Relaxed surfaces of BaSiCuAgSe4 (I-4)

Miller indices refer to the conventional cell with roughly a = 6.9 Å, c = 8.2 Å. A slab's termination, or an adsorbate's site, needn't be the most stable one. Unless it was free, the lattice is the bulk crystal's, which may come from another functional.

A (001) slab (3 Ag, 3 Ba, 3 Cu, 12 Se and 3 Si atoms), relaxed in r2SCAN+rVV10 with the first 10 atoms held:
24
Lattice="6.8511 0 0 0 6.8511 0 0 0 28.3546" pbc="T T F"
Ag 3.426 0 12.085
Cu 0 3.426 12.085
Se 1.211 1.419 12.873
Se 5.641 5.432 12.873
Si 0 0 14.177
Ba 3.426 3.426 14.177
Se 5.432 1.211 15.481
Se 1.419 5.641 15.481
Cu 3.426 0 16.27
Ag 0 3.426 16.27
Se 2.11 2.074 8.644
Se 4.741 4.777 8.644
Ag 0 3.426 9.005
Si 3.426 3.426 9.894
Ba 0 0 10.093
Se 4.805 2.203 11.289
Se 2.046 4.648 11.289
Se 2.248 1.994 17.069
Se 4.603 4.857 17.069
Ba 0 0 18.268
Si 3.426 3.426 18.426
Cu 0 3.426 19.316
Se 4.924 2.281 19.702
Se 1.927 4.57 19.702

A (100) slab (4 Ag, 4 Ba, 4 Cu, 16 Se and 4 Si atoms), relaxed in r2SCAN+rVV10 with the first 12 atoms held:
32
Lattice="6.8511 0 0 0 8.3697 0 0 0 28.9147" pbc="T T F"
Si 3.426 0 12.745
Ag 0 2.092 12.745
Ba 3.426 4.185 12.745
Cu 0 6.277 12.745
Se 4.845 7.066 13.955
Se 2.215 1.304 14.164
Se 1.211 5.489 14.751
Se 5.432 2.881 14.96
Ba 0 0 16.17
Cu 3.426 2.092 16.17
Si 0 4.185 16.17
Ag 3.426 6.277 16.17
Se 1.244 5.558 7.814
Se 5.4 2.889 7.983
Si 0.017 4.195 9.128
Ba 0.003 8.348 9.268
Ag 3.296 5.392 9.396
Cu 3.695 2.668 9.599
Se 1.459 2.831 10.374
Se 5.642 5.482 10.63
Se 4.713 1.283 11.358
Se 1.993 7.079 11.527
Se 1.432 2.895 17.387
Se 5.563 5.468 17.557
Se 4.634 1.297 18.284
Se 1.967 7.016 18.541
Cu 6.582 6.853 19.316
Ag 0.13 1.207 19.519
Ba 3.422 4.163 19.647
Si 3.409 0.01 19.787
Se 4.877 7.074 20.931
Se 2.181 1.373 21.101

A (001) slab (3 Ag, 3 Ba, 3 Cu, 12 Se and 3 Si atoms), relaxed in r2SCAN+rVV10 with the first 8 atoms held:
24
Lattice="6.8511 0 0 0 6.8511 0 0 0 27.566" pbc="T T F"
Ag 3.426 0 12.085
Cu 0 3.426 12.085
Se 1.211 1.419 12.873
Se 5.641 5.432 12.873
Si 0 0 14.177
Ba 3.426 3.426 14.177
Se 5.432 1.211 15.481
Se 1.419 5.641 15.481
Se 2.237 1.922 8.52
Se 4.614 4.929 8.52
Cu 3.426 0 9.266
Ag 0 3.426 9.402
Si 3.426 3.426 9.776
Ba 0 0 10.189
Se 4.843 2.242 11.132
Se 2.008 4.609 11.132
Cu 3.426 0 16.272
Se 2.202 2.028 16.909
Se 4.649 4.823 16.909
Ba 0 0 18.212
Si 3.426 3.426 18.265
Ag 0 3.426 19.467
Se 4.754 2.133 19.584
Se 2.097 4.718 19.584

A (101) slab (6 Ag, 6 Ba, 6 Cu, 24 Se and 6 Si atoms), relaxed in r2SCAN+rVV10 with the first 22 atoms held:
48
Lattice="6.8511 0 0 0 10.8161 0 0 0 31.7044" pbc="T T F"
Se 5.641 3.348 12.475
Se 2.215 8.757 12.475
Ba 3.426 1.069 13.201
Ba 0 6.477 13.201
Se 2.006 4.065 14.09
Se 5.432 9.473 14.09
Cu 0 2.688 14.527
Cu 3.426 8.096 14.527
Se 1.211 0.807 15.58
Se 4.636 6.215 15.58
Si 3.426 4.307 15.852
Si 0 9.715 15.852
Se 4.845 2.531 15.963
Se 1.419 7.939 15.963
Ag 3.426 0.518 17.178
Ag 0 5.926 17.178
Se 2.215 4.417 17.776
Se 5.641 9.825 17.776
Ba 0 2.137 18.503
Ba 3.426 7.545 18.503
Se 5.432 5.133 19.391
Se 2.006 10.541 19.391
Ba 6.818 0.351 8.287
Se 5.437 3.294 8.742
Se 1.927 8.704 8.742
Cu 0.207 7.52 9.825
Cu 3.691 2.214 9.853
Se 1.296 5.33 10.274
Se 4.613 10.682 10.365
Si 0.016 3.481 10.52
Se 4.88 7.009 10.472
Si 3.389 8.727 10.495
Se 1.522 1.715 10.587
Ag 3.524 4.625 11.483
Ag 6.724 9.714 11.668
Cu 0.014 9.193 19.921
Cu 3.299 4.26 19.985
Se 4.769 1.676 20.956
Se 1.236 7.221 21.01
Se 1.379 3.537 21.199
Si 6.822 5.353 21.231
Si 3.433 10.64 21.215
Se 4.907 8.904 21.338
Ag 0.012 0.339 21.838
Ag 3.605 6.483 21.861
Se 5.575 5.318 23.128
Se 2.218 10.769 23.126
Ba 3.427 2.957 23.418
